Relaxed structures from a DFT study of a regular O atom near the interface of amorphous HfO2 on amorphous InGaZnO4

They can include metastable forms and reference structures, such as a clean host or a free molecule. Learned potentials proposed many of the starting structures, and made any amorphous part.

A reaction's end (Ga20HHf40In20O160Zn20, charge +1), relaxed in r2SCAN:
261
Lattice="11 0 0 0 11 0 0 0 26.3517" pbc="T T T"
O 7.878 1.035 0.042
O 5.99 8.386 0.116
In 1.483 9.487 0.227
O 4.355 5.821 0.419
O 5.176 0.087 0.457
O 3.357 8.58 0.527
Ga 0.877 4.346 0.725
In 9.518 2.161 0.89
O 10.403 5.63 0.895
Zn 5.248 2.03 1.005
O 0.133 8.03 1.137
O 7.539 9.796 1.55
Zn 6.923 7.436 1.562
O 7.167 5.403 1.687
In 4.932 9.63 1.905
In 9.613 9.559 1.898
O 0.704 10.364 1.937
In 1.9 1.082 1.952
O 0.782 2.878 2.015
O 1.85 5.384 1.989
Zn 7.281 0.635 2.076
O 3.684 2.173 2.214
Ga 8.991 5.533 2.225
O 6.663 2.449 2.324
In 3.672 6.529 2.286
O 8.726 7.459 2.295
Ga 0.659 6.801 2.437
O 9.237 3.69 2.643
O 9.255 0.867 2.651
O 5.328 7.759 2.791
Zn 2.926 3.758 2.936
O 3.238 10.485 2.852
Zn 6.222 4.197 2.97
O 2.048 7.871 2.986
O 5.861 10.924 3.439
O 4.509 4.854 3.48
O 10.47 5.985 3.63
Ga 1.677 9.635 3.566
Zn 4.238 0.985 3.756
In 0.091 3.891 3.808
Zn 8.19 2.463 3.88
O 10.266 9.299 3.936
O 1.247 0.652 4.126
O 7.641 6 4.535
In 9.103 7.604 4.531
In 10.21 0.376 4.604
O 1.977 4.03 4.607
In 5.772 7.212 4.787
O 3.646 6.811 4.926
Ga 6.854 10.406 4.872
O 6.768 3.292 5.008
O 7.275 8.67 4.98
O 8.184 0.698 5.247
O 10.175 2.661 5.193
O 3.732 1.791 5.42
O 2.054 9.415 5.411
In 3.639 4.799 5.586
Ga 7.254 4.822 5.901
In 2.022 0.64 6.114
Zn 5.434 2.177 6.088
Ga 2.986 8.001 6.125
O 5.965 0.103 6.34
O 5.622 5.609 6.325
O 9.903 7.527 6.482
O 10.972 10.749 6.506
O 4.756 8.457 6.694
Zn 0.376 8.803 6.787
Ga 10.625 3.071 6.947
Ga 7.745 0.992 7.106
O 0.066 4.784 7.427
O 8.331 4.899 7.394
O 1.814 7.437 7.402
Ga 4.875 10.13 7.472
O 0.995 1.942 7.608
O 3.267 4.5 7.602
Ga 9.751 6.111 7.598
O 6.473 2.269 7.703
Zn 5.546 6.96 7.749
O 3.132 10.697 7.693
O 9.195 2.176 7.775
Zn 1.728 5.619 8.119
O 8.459 10.596 8.072
In 10.4 0.401 8.454
O 7.195 7.268 8.689
O 0.584 9.538 8.838
In 7.797 3.478 8.937
O 5.743 10.409 9.041
Zn 2.016 2.286 9.171
Ga 4.191 4.529 9.285
O 4.505 6.436 9.272
O 10.256 6.684 9.336
In 7.558 9.191 9.265
Ga 2.367 9.991 9.258
Zn 5.497 1.387 9.444
O 3.932 2.667 9.55
O 6.093 4.472 10.024
O 3.639 8.898 9.991
O 2.39 5.396 10.119
Ga 10.889 8.344 10.084
O 2.144 0.468 10.276
O 7.172 1.956 10.275
O 10.091 0.938 10.418
O 9.03 3.972 10.58
In 6.327 6.591 10.565
Ga 3.147 7.14 10.552
O 9.264 9.044 10.61
Ga 9.632 5.697 10.785
O 1.341 2.753 10.955
O 1.39 7.908 11.075
O 6.479 8.769 11.092
Ga 4.91 9.836 11.102
O 5.057 0.662 11.309
In 8.306 0.642 11.361
Zn 0.648 0.611 11.566
In 3.386 1.83 11.575
Ga 1.701 4.407 11.649
O 8.18 6.433 11.624
Zn 6.741 3.325 11.707
O 10.997 5.215 11.913
O 4.54 6.743 11.887
O 3.499 3.912 12.133
In 9.854 3.224 12.44
In 8.573 8.441 12.558
O 0.277 9.948 12.562
O 4.211 9.403 12.775
O 7.919 2.162 12.884
Ga 4.46 5.221 12.889
Ga 1.052 8.325 12.964
O 8.069 10.498 13.029
O 6.186 4.525 13.148
O 10.767 1.553 13.199
O 2.634 1.002 13.322
O 2.009 6.688 13.442
O 10.385 7.482 13.36
Zn 5.504 8.238 13.471
O 1.178 3.913 13.589
Zn 7.76 5.787 13.71
O 7.204 7.616 13.844
Zn 10.261 10.711 13.95
O 9.382 4.594 13.983
Hf 0.218 5.72 14.122
Zn 3.272 10.312 14.149
Hf 1.423 2.115 14.458
Hf 7.419 0.965 14.62
O 4.253 5.507 14.717
O 1.844 8.85 14.738
O 5.651 2.252 15.056
Hf 2.986 7.128 15.261
O 4.706 8.209 15.313
Hf 5.673 4.231 15.386
O 8.963 10.874 15.392
O 0.665 0.311 15.517
O 8.427 2.354 15.716
O 7.341 5.207 15.684
O 6.085 10.829 15.717
O 2.876 2.608 15.837
O 1.644 5.648 15.824
O 0.089 2.79 15.927
O 10.193 6.014 15.906
O 3.347 10.723 16.055
Hf 9.188 4.262 16.188
Hf 4.516 1.259 16.507
Hf 9.999 1.152 16.569
Hf 1.309 9.734 16.705
Hf 5.836 9.037 16.756
O 7.514 8.047 16.913
O 2.401 7.849 17.134
O 10.804 8.261 17.119
O 5.377 4.274 17.322
Hf 0.596 6.411 17.43
Hf 1.762 3.351 17.465
O 10.884 4.338 17.644
O 10.476 10.603 17.829
O 5.086 7.404 17.901
O 5.847 1.467 18.024
O 8.309 4.61 17.961
Hf 6.75 6.105 18.116
Hf 9.04 8.757 18.119
O 9.329 1.984 18.297
O 3.465 2.273 18.255
O 2.252 10.259 18.35
O 2.116 5.138 18.545
O 5.1 9.919 18.514
O 7.957 10.403 18.552
O 1.022 1.984 18.659
Hf 3.547 8.495 18.993
Hf 5.212 3.216 19.126
O 8.119 7.179 19.175
Hf 9.826 3.788 19.294
O 10.597 6.122 19.311
Hf 9.658 0.43 19.635
Hf 6.302 0.251 19.72
Hf 2.544 0.844 19.667
O 5.837 5.293 19.678
O 1.674 7.768 19.688
O 9.982 8.892 19.968
O 6.835 2.498 20.146
O 4.55 1.269 20.366
Hf 1.393 5.757 20.358
O 8.641 4.79 20.542
O 0.498 0.164 20.607
O 2.984 9.92 20.618
O 0.425 4.032 20.725
O 4.275 7.605 20.654
O 9.672 2.213 20.763
O 4.153 3.831 20.764
O 8.093 0.161 20.913
Hf 9.269 6.712 20.88
Hf 0.798 9.115 21.026
O 2.259 1.99 21.383
O 5.965 9.921 21.441
Hf 4.69 5.714 21.548
Hf 7.546 3.523 21.708
O 0.17 7.024 21.745
O 7.891 7.819 21.845
Hf 0.369 2.248 21.867
O 2.56 5.932 21.971
Hf 4.171 9.226 22.232
Hf 4.122 2.337 22.282
O 6.526 5.194 22.26
Hf 7.865 9.77 22.376
O 2.081 8.687 22.621
O 10.04 9.547 22.551
O 4.002 0.225 22.836
O 6.162 2.417 22.866
O 8.985 5.656 22.865
O 5.091 7.359 23.086
O 8.723 2.902 23.243
O 4.154 4.282 23.186
Hf 1.527 6.948 23.428
O 0.581 0.822 23.454
O 0.408 3.405 23.524
Hf 7.285 6.697 23.53
O 8.482 0.135 23.976
O 7.237 8.745 24.119
O 3.262 2.157 24.285
Hf 9.704 4.418 24.339
Hf 10.348 10.427 24.334
Hf 7.331 1.98 24.549
O 4.022 9.284 24.543
O 6.11 0.318 24.555
O 0.099 6.029 24.615
O 2.964 6.328 24.675
Hf 4.128 0.299 24.847
O 5.922 5.773 24.862
O 0.55 8.65 24.867
Hf 1.192 2.058 25.009
Hf 3.983 4.319 25.139
Hf 4.649 7.33 25.218
O 8.479 6.338 25.265
O 8.253 3.579 25.607
O 5.551 3.075 25.738
Hf 7.222 10.016 25.791
O 10.803 0.766 25.931
O 10.744 3.328 25.942
Hf 10.125 7.283 25.861
O 9.253 9.273 25.921
O 2.253 3.695 26.007
O 2.377 0.44 26.113
H 3.704 9.106 26.106
Zn 6.848 4.76 26.255

A reaction's end (Ga20HHf40In20O160Zn20, charge +1), relaxed in r2SCAN:
261
Lattice="11 0 0 0 11 0 0 0 26.3517" pbc="T T T"
O 7.906 1.065 0.065
H 5.437 8.913 0.203
In 1.768 9.297 0.234
O 4.367 5.676 0.385
O 5.223 10.917 0.512
Ga 0.863 4.347 0.695
O 3.553 8.314 0.679
In 9.574 2.146 0.92
O 10.358 5.591 0.882
Zn 5.254 1.943 0.996
O 0.259 7.946 1.109
O 7.618 9.731 1.489
O 7.207 5.511 1.722
Zn 7.044 7.645 1.719
In 1.865 1.061 1.944
O 1.864 5.384 1.94
In 9.73 9.58 1.86
O 0.783 10.289 1.851
O 0.725 2.852 1.975
Zn 7.284 0.568 2.066
In 4.705 9.672 2.1
O 3.667 2.162 2.18
In 3.685 6.602 2.16
Ga 9.022 5.531 2.272
O 6.619 2.411 2.358
O 8.86 7.501 2.352
Ga 0.701 6.78 2.486
O 9.265 0.786 2.625
O 9.209 3.658 2.663
Zn 2.97 3.819 2.845
Zn 6.19 4.224 2.827
O 5.378 7.807 2.792
O 3.135 10.553 3.024
O 2.036 7.867 3.103
O 4.527 4.922 3.42
O 5.842 10.944 3.453
O 10.498 5.931 3.641
Ga 1.522 9.617 3.632
Zn 4.24 1.092 3.783
In 0.109 3.836 3.807
Zn 8.102 2.493 3.879
O 10.409 9.315 3.94
O 1.17 0.699 4.128
O 2.018 4.033 4.533
In 9.162 7.63 4.548
In 10.165 0.417 4.631
O 7.691 6.029 4.552
In 5.801 7.212 4.785
O 3.684 6.84 4.948
O 7.31 8.699 4.939
Ga 6.833 10.424 4.894
O 6.74 3.308 5.046
O 8.151 0.736 5.239
O 10.164 2.68 5.221
O 3.714 1.833 5.455
In 3.651 4.819 5.549
O 2.027 9.442 5.468
Ga 7.272 4.839 5.899
In 2.001 0.656 6.109
Zn 5.408 2.22 6.136
Ga 2.999 8.024 6.133
O 5.643 5.631 6.32
O 5.954 0.129 6.356
O 9.927 7.55 6.496
O 10.941 10.771 6.517
O 4.769 8.495 6.699
Zn 0.4 8.827 6.811
Ga 10.616 3.09 6.969
Ga 7.729 1.018 7.118
O 0.077 4.802 7.431
O 8.343 4.913 7.4
O 1.838 7.45 7.419
Ga 4.864 10.158 7.493
O 0.987 1.957 7.617
O 3.288 4.514 7.574
Ga 9.76 6.126 7.606
O 6.462 2.286 7.733
Zn 5.545 6.981 7.742
O 3.126 10.736 7.706
O 9.182 2.193 7.788
Zn 1.749 5.627 8.106
O 8.445 10.611 8.066
In 10.387 0.414 8.462
O 7.195 7.285 8.685
O 0.583 9.553 8.844
In 7.793 3.5 8.949
O 5.74 10.429 9.059
Zn 2.011 2.291 9.179
Ga 4.194 4.541 9.27
O 4.506 6.45 9.264
O 10.252 6.7 9.342
In 7.554 9.205 9.269
Ga 2.366 10.007 9.263
Zn 5.494 1.408 9.464
O 3.925 2.684 9.554
O 6.09 4.486 10.024
O 3.639 8.912 9.989
O 2.397 5.401 10.112
Ga 10.889 8.357 10.091
O 2.143 0.479 10.288
O 7.174 1.971 10.289
O 10.089 0.947 10.425
Ga 3.148 7.15 10.543
O 9.034 3.982 10.588
In 6.327 6.603 10.56
O 9.261 9.057 10.611
Ga 9.632 5.709 10.791
O 1.332 2.767 10.959
O 1.392 7.913 11.074
O 6.476 8.777 11.093
Ga 4.91 9.851 11.102
O 5.053 0.678 11.323
In 8.306 0.651 11.368
Zn 0.646 0.608 11.573
In 3.38 1.844 11.583
Ga 1.701 4.422 11.646
O 8.177 6.444 11.623
Zn 6.749 3.332 11.719
O 0 5.23 11.914
O 4.539 6.748 11.882
O 3.488 3.92 12.149
In 9.868 3.228 12.442
In 8.57 8.446 12.56
O 0.268 9.94 12.557
O 4.21 9.408 12.772
O 7.927 2.167 12.892
Ga 4.46 5.229 12.887
Ga 1.051 8.32 12.964
O 8.053 10.499 13.027
O 10.764 1.546 13.2
O 6.186 4.53 13.15
O 2.626 0.998 13.321
O 2.006 6.681 13.44
O 10.38 7.484 13.366
Zn 5.503 8.243 13.465
O 1.157 3.907 13.589
Zn 7.759 5.792 13.721
O 7.201 7.619 13.846
O 9.375 4.596 13.985
Zn 10.265 10.704 13.953
Hf 0.212 5.72 14.127
Zn 3.272 10.311 14.149
Hf 1.419 2.112 14.458
Hf 7.416 0.961 14.616
O 4.253 5.505 14.718
O 1.842 8.846 14.734
O 5.649 2.245 15.047
Hf 2.985 7.122 15.258
O 4.701 8.208 15.306
Hf 5.669 4.223 15.383
O 8.961 10.867 15.387
O 0.664 0.304 15.513
O 8.424 2.347 15.716
O 7.334 5.205 15.699
O 6.083 10.822 15.715
O 2.874 2.605 15.835
O 1.639 5.645 15.82
O 0.084 2.782 15.925
O 10.188 6.006 15.914
O 3.345 10.72 16.055
Hf 9.187 4.253 16.193
Hf 4.521 1.252 16.504
Hf 9.996 1.143 16.564
Hf 1.306 9.723 16.7
Hf 5.835 9.028 16.751
O 7.515 8.043 16.907
O 2.401 7.838 17.128
O 10.804 8.249 17.121
O 5.369 4.247 17.317
Hf 0.598 6.4 17.433
Hf 1.761 3.335 17.466
O 10.885 4.324 17.645
O 10.472 10.59 17.821
O 5.087 7.384 17.887
O 5.846 1.447 18.025
O 8.309 4.591 17.969
Hf 6.745 6.085 18.107
Hf 9.037 8.743 18.116
O 9.328 1.975 18.293
O 3.465 2.255 18.253
O 2.246 10.239 18.346
O 2.119 5.122 18.541
O 5.101 9.897 18.514
O 7.958 10.39 18.557
O 1.022 1.962 18.651
Hf 3.549 8.473 18.986
Hf 5.212 3.194 19.127
O 8.117 7.158 19.165
Hf 9.827 3.774 19.297
O 10.591 6.099 19.311
Hf 9.658 0.421 19.624
Hf 6.304 0.229 19.73
Hf 2.554 0.823 19.657
O 5.836 5.267 19.668
O 1.667 7.746 19.674
O 9.971 8.881 19.971
O 6.836 2.482 20.146
O 4.553 1.245 20.366
Hf 1.391 5.735 20.352
O 0.499 0.151 20.6
O 8.65 4.77 20.562
O 4.274 7.574 20.641
O 2.991 9.901 20.606
O 0.436 4.005 20.72
O 9.681 2.196 20.758
O 4.154 3.804 20.768
O 8.105 0.165 20.915
Hf 9.255 6.695 20.875
Hf 0.803 9.105 21.006
O 2.268 1.963 21.371
O 5.984 9.902 21.439
Hf 4.677 5.684 21.544
Hf 7.528 3.51 21.711
O 0.155 6.997 21.736
O 7.882 7.809 21.828
Hf 0.379 2.212 21.852
O 2.552 5.917 21.966
Hf 4.182 9.2 22.223
Hf 4.116 2.301 22.294
O 6.513 5.186 22.254
Hf 7.922 9.758 22.365
O 2.072 8.666 22.589
O 10.081 9.528 22.56
O 4.022 0.191 22.844
O 6.15 2.4 22.865
O 8.947 5.659 22.899
O 5.072 7.346 23.082
O 8.695 2.874 23.25
O 4.143 4.246 23.195
O 0.628 0.79 23.444
Hf 1.485 6.941 23.402
O 0.395 3.366 23.513
Hf 7.247 6.72 23.532
O 8.531 0.081 24.041
O 7.292 8.769 24.085
O 3.255 2.094 24.286
Hf 9.695 4.381 24.314
Hf 10.441 10.39 24.352
O 3.983 9.221 24.51
O 6.125 0.307 24.596
Hf 7.266 2.038 24.588
O 0.066 6.004 24.595
O 2.888 6.272 24.671
O 5.877 5.766 24.836
Hf 4.131 0.204 24.857
O 0.638 8.607 24.882
Hf 1.201 2.044 24.999
Hf 4.026 4.226 25.158
Hf 4.494 7.283 25.2
O 8.428 6.43 25.312
O 8.194 3.657 25.578
O 5.536 2.918 25.696
Hf 7.382 10.075 25.723
O 10.822 0.786 25.924
O 10.723 3.331 25.918
Hf 10.165 7.257 25.875
O 9.355 9.263 25.923
O 2.252 3.654 26.01
O 2.422 0.363 26.137
Zn 7.004 5.047 26.227
O 6.136 8.282 26.311

A reaction's end (Ga20HHf40In20O160Zn20, charge +1), relaxed in r2SCAN:
261
Lattice="11 0 0 0 11 0 0 0 26.3517" pbc="T T T"
H 5.642 0.39 0.019
O 7.862 1.038 0.089
O 6.029 8.513 0.12
In 1.714 9.301 0.237
O 4.379 5.745 0.432
O 4.885 0.361 0.652
Ga 0.884 4.331 0.725
O 3.458 8.302 0.663
In 9.547 2.167 0.91
O 10.394 5.6 0.898
Zn 5.15 2.355 1.132
O 0.214 7.964 1.121
O 7.663 9.798 1.497
Zn 6.98 7.534 1.612
O 7.185 5.462 1.703
In 4.843 9.573 1.834
O 0.747 10.309 1.842
In 1.869 1.06 1.924
In 9.718 9.558 1.892
O 0.705 2.839 1.981
O 1.85 5.365 1.997
Zn 7.287 0.642 2.076
Ga 9.003 5.538 2.239
In 3.655 6.608 2.217
O 3.59 2.218 2.277
O 8.791 7.486 2.319
O 6.619 2.469 2.403
Ga 0.665 6.778 2.482
O 9.26 0.864 2.66
O 9.212 3.687 2.659
O 5.372 7.764 2.796
O 3.205 10.467 2.824
Zn 2.925 3.832 2.984
Zn 6.261 4.281 3.026
O 2.002 7.847 3.111
O 5.858 10.871 3.366
O 4.514 4.91 3.49
O 10.459 5.954 3.645
Ga 1.621 9.63 3.587
Zn 4.234 0.947 3.726
In 0.086 3.864 3.803
Zn 8.166 2.474 3.899
O 10.355 9.302 3.943
O 1.225 0.637 4.095
O 7.647 6.008 4.539
In 9.125 7.617 4.537
In 10.195 0.392 4.613
O 1.955 4.058 4.645
In 5.78 7.228 4.789
Ga 6.836 10.411 4.838
O 6.762 3.322 5.036
O 3.665 6.851 4.955
O 7.299 8.685 4.974
O 8.163 0.712 5.226
O 10.179 2.654 5.204
O 3.734 1.756 5.392
O 2.076 9.46 5.435
In 3.64 4.85 5.593
Ga 7.258 4.849 5.924
In 2.021 0.644 6.101
Zn 5.415 2.195 6.08
Ga 2.995 8.037 6.142
O 5.958 0.115 6.311
O 5.631 5.638 6.341
O 9.913 7.537 6.486
O 10.965 10.76 6.503
O 4.766 8.488 6.71
Zn 0.384 8.818 6.795
Ga 10.629 3.081 6.954
Ga 7.731 0.998 7.093
O 0.071 4.792 7.44
O 8.34 4.912 7.408
O 1.82 7.455 7.411
Ga 4.876 10.163 7.47
O 0.996 1.947 7.607
O 3.272 4.512 7.602
Ga 9.76 6.123 7.607
O 6.462 2.272 7.699
O 3.137 10.732 7.707
O 9.188 2.185 7.767
Zn 5.548 6.991 7.757
Zn 1.734 5.633 8.122
O 8.456 10.604 8.054
In 10.393 0.412 8.449
O 7.204 7.279 8.691
O 0.587 9.554 8.841
In 7.797 3.48 8.935
O 5.753 10.429 9.036
Zn 2.016 2.292 9.171
Ga 4.195 4.54 9.285
O 4.509 6.449 9.277
O 10.261 6.699 9.342
In 7.559 9.204 9.261
Ga 2.372 10.006 9.26
Zn 5.494 1.402 9.446
O 3.93 2.679 9.552
O 6.095 4.48 10.023
O 3.643 8.911 9.992
O 2.396 5.407 10.122
Ga 10.893 8.36 10.089
O 2.145 0.478 10.284
O 7.173 1.963 10.275
O 10.088 0.947 10.415
O 9.029 3.98 10.581
In 6.334 6.599 10.564
Ga 3.153 7.151 10.554
O 9.264 9.057 10.609
Ga 9.633 5.705 10.785
O 1.337 2.766 10.952
O 1.394 7.916 11.075
O 6.48 8.778 11.088
Ga 4.913 9.847 11.104
O 5.058 0.672 11.31
In 8.305 0.646 11.359
Zn 0.645 0.611 11.564
In 3.385 1.838 11.575
Ga 1.704 4.417 11.649
O 8.183 6.441 11.624
Zn 6.751 3.332 11.708
O 10.997 5.221 11.913
O 4.547 6.749 11.892
O 3.498 3.917 12.137
In 9.863 3.226 12.435
In 8.574 8.446 12.557
O 0.27 9.944 12.553
O 4.214 9.407 12.773
O 7.926 2.165 12.883
Ga 4.466 5.222 12.888
Ga 1.052 8.323 12.963
O 8.061 10.5 13.024
O 10.769 1.551 13.195
O 6.192 4.526 13.151
O 2.635 1.002 13.319
O 2.008 6.681 13.437
O 10.384 7.483 13.364
Zn 5.504 8.235 13.462
O 1.173 3.911 13.588
Zn 7.762 5.791 13.717
O 7.206 7.619 13.845
Zn 10.266 10.711 13.945
O 9.381 4.593 13.983
Hf 0.216 5.719 14.124
Zn 3.276 10.313 14.147
Hf 1.425 2.114 14.455
Hf 7.421 0.962 14.614
O 4.255 5.5 14.718
O 1.845 8.846 14.73
O 5.654 2.246 15.052
Hf 2.987 7.119 15.252
O 4.706 8.203 15.305
Hf 5.674 4.224 15.388
O 8.966 10.869 15.383
O 0.667 0.304 15.509
O 8.429 2.347 15.715
O 7.341 5.202 15.691
O 6.09 10.821 15.714
O 2.879 2.602 15.835
O 1.644 5.644 15.82
O 0.09 2.782 15.924
O 10.194 6.005 15.912
O 3.35 10.72 16.051
Hf 9.191 4.254 16.188
Hf 4.525 1.25 16.506
Hf 10 1.143 16.564
Hf 5.843 9.024 16.746
Hf 1.303 9.722 16.693
O 7.518 8.029 16.91
O 2.405 7.838 17.122
O 10.808 8.244 17.122
O 5.382 4.257 17.326
Hf 0.604 6.396 17.435
Hf 1.764 3.334 17.464
O 10.886 4.322 17.646
O 10.474 10.586 17.814
O 5.092 7.387 17.889
O 5.858 1.456 18.026
O 8.309 4.586 17.963
Hf 6.749 6.085 18.116
Hf 9.04 8.735 18.116
O 9.329 1.961 18.299
O 3.473 2.26 18.251
O 2.244 10.238 18.337
O 2.119 5.12 18.543
O 5.101 9.904 18.502
O 1.027 1.959 18.648
O 7.955 10.381 18.551
Hf 3.547 8.476 18.969
Hf 5.22 3.196 19.132
O 8.129 7.152 19.173
Hf 9.822 3.759 19.291
O 10.592 6.095 19.316
Hf 9.664 0.399 19.628
Hf 6.306 0.229 19.722
Hf 2.561 0.822 19.654
O 5.843 5.277 19.683
O 1.668 7.736 19.659
O 9.975 8.908 19.963
O 6.83 2.466 20.172
O 4.556 1.25 20.356
Hf 1.395 5.731 20.359
O 0.508 0.149 20.599
O 8.63 4.74 20.551
O 4.268 7.577 20.632
O 2.997 9.894 20.585
O 0.432 4.002 20.712
O 9.67 2.185 20.77
O 4.159 3.812 20.772
O 8.106 0.141 20.915
Hf 9.266 6.656 20.883
Hf 0.81 9.093 20.988
O 2.275 1.969 21.362
O 5.988 9.89 21.434
Hf 4.694 5.698 21.558
Hf 7.55 3.473 21.737
O 0.168 7.001 21.738
Hf 0.383 2.208 21.842
O 7.895 7.777 21.832
O 2.566 5.912 21.97
Hf 4.188 9.168 22.2
Hf 4.12 2.329 22.286
O 6.52 5.138 22.284
Hf 7.911 9.726 22.349
O 2.074 8.671 22.567
O 10.052 9.534 22.553
O 4.036 0.198 22.794
O 6.152 2.337 22.915
O 8.971 5.61 22.861
O 5.098 7.354 23.059
O 4.167 4.27 23.203
O 8.691 2.847 23.295
O 0.614 0.784 23.429
Hf 1.538 6.948 23.42
O 0.375 3.362 23.501
Hf 7.26 6.671 23.533
O 8.455 0.049 24.032
O 7.259 8.703 24.098
O 3.201 2.099 24.233
Hf 9.684 4.393 24.339
Hf 10.426 10.39 24.331
O 3.92 9.236 24.462
Hf 7.285 1.991 24.627
O 0.123 5.98 24.588
O 2.971 6.34 24.689
Hf 3.988 0.222 24.767
O 6.024 0.273 24.854
O 5.905 5.862 24.897
O 0.634 8.607 24.858
Hf 1.16 2.062 24.985
Hf 3.979 4.386 25.162
O 8.507 6.333 25.26
Hf 4.589 7.436 25.302
O 8.212 3.592 25.624
Hf 7.443 9.928 25.74
O 5.541 3.108 25.752
O 10.722 0.819 25.875
O 10.737 3.358 25.926
Hf 10.193 7.224 25.854
O 9.373 9.207 25.881
O 2.297 0.355 26.039
O 2.264 3.667 26.008
Zn 6.856 4.853 26.262
